Relaxed structures from a DFT study of rutile TiO2 with 2 Al for Ti and 1 O vacancy in 8 formula units; lowest arrangement found, (110) film clamped to the lattice of IrO2

They can include metastable forms, forms that only their symmetry keeps from distorting, and reference structures, such as a clean host or a free molecule. Many lattices were held, and may come from another functional. Learned potentials proposed many of the starting structures, and made any amorphous part.

A crystal, started in the rutile structure (Al2Ti6O15), relaxed in PBEsol while clamped as a (110) film:
{"group": "Cm", "cell": {"a": 14.071, "b": 6.22, "c": 6.377, "beta": 116.26}, "sites": [["Al", "2a", 0.3739, 0.5, 0.3774], ["Al", "2a", 0.4064, 0, 0.9358], ["O", "2a", 0.0015, 0, 0.3142], ["O", "2a", 0.0077, 0.5, 0.8171], ["O", "2a", 0.0165, 0.5, 0.228], ["O", "2a", 0.26, 0.5, 0.4624], ["O", "2a", 0.2623, 0.5, 0.0684], ["O", "2a", 0.2646, 0, 0.9157], ["O", "2a", 0.4943, 0.5, 0.6932], ["O", "4b", 0.1362, 0.2961, 0.6401], ["O", "4b", 0.1397, 0.1932, 0.1318], ["O", "4b", 0.3752, 0.1952, 0.3789], ["O", "4b", 0.3871, 0.2953, 0.8896], ["Ti", "2a", 0.1043, 0, 0.625], ["Ti", "2a", 0.1407, 0.5, 0.1782], ["Ti", "2a", 0.2479, 0.5, 0.7684], ["Ti", "2a", 0.2537, 0, 0.185], ["Ti", "2a", 0.4895, 0, 0.516], ["Ti", "2a", 0.4925, 0.5, 0.0037]]}

A crystal, started in the rutile structure (Al2Ti6O15), relaxed in r2SCAN+rVV10 while clamped as a (110) film:
{"group": "Cm", "cell": {"a": 14.076, "b": 6.232, "c": 6.351, "beta": 116.08}, "sites": [["Al", "2a", 0.374, 0.5, 0.3778], ["Al", "2a", 0.4063, 0, 0.9349], ["O", "2a", 0, 0, 0.3132], ["O", "2a", 0.0081, 0.5, 0.8183], ["O", "2a", 0.0154, 0.5, 0.2265], ["O", "2a", 0.2603, 0.5, 0.4621], ["O", "2a", 0.2625, 0.5, 0.0691], ["O", "2a", 0.2653, 0, 0.9175], ["O", "2a", 0.4949, 0.5, 0.6929], ["O", "4b", 0.1363, 0.2958, 0.639], ["O", "4b", 0.1394, 0.193, 0.1336], ["O", "4b", 0.3752, 0.1957, 0.3804], ["O", "4b", 0.3869, 0.2946, 0.8887], ["Ti", "2a", 0.1048, 0, 0.6237], ["Ti", "2a", 0.1405, 0.5, 0.1761], ["Ti", "2a", 0.2487, 0.5, 0.7676], ["Ti", "2a", 0.254, 0, 0.1874], ["Ti", "2a", 0.4897, 0, 0.5153], ["Ti", "2a", 0.4924, 0.5, 0.0033]]}

A crystal, started in the rutile structure (Al2Ti6O15), relaxed in LDA while clamped as a (110) film:
{"group": "Cm", "cell": {"a": 13.992, "b": 6.186, "c": 6.3, "beta": 116.15}, "sites": [["Al", "2a", 0.374, 0.5, 0.3779], ["Al", "2a", 0.4061, 0, 0.9348], ["O", "2a", 0.0013, 0, 0.3148], ["O", "2a", 0.0094, 0.5, 0.8203], ["O", "2a", 0.0164, 0.5, 0.2285], ["O", "2a", 0.2601, 0.5, 0.4626], ["O", "2a", 0.262, 0.5, 0.0688], ["O", "2a", 0.2641, 0, 0.9142], ["O", "2a", 0.4939, 0.5, 0.6934], ["O", "4b", 0.1357, 0.2966, 0.6398], ["O", "4b", 0.1394, 0.1927, 0.1317], ["O", "4b", 0.3753, 0.1951, 0.3793], ["O", "4b", 0.3868, 0.2951, 0.8893], ["Ti", "2a", 0.1049, 0, 0.6273], ["Ti", "2a", 0.1403, 0.5, 0.1742], ["Ti", "2a", 0.2483, 0.5, 0.7662], ["Ti", "2a", 0.254, 0, 0.1867], ["Ti", "2a", 0.4904, 0, 0.5151], ["Ti", "2a", 0.4928, 0.5, 0.0044]]}
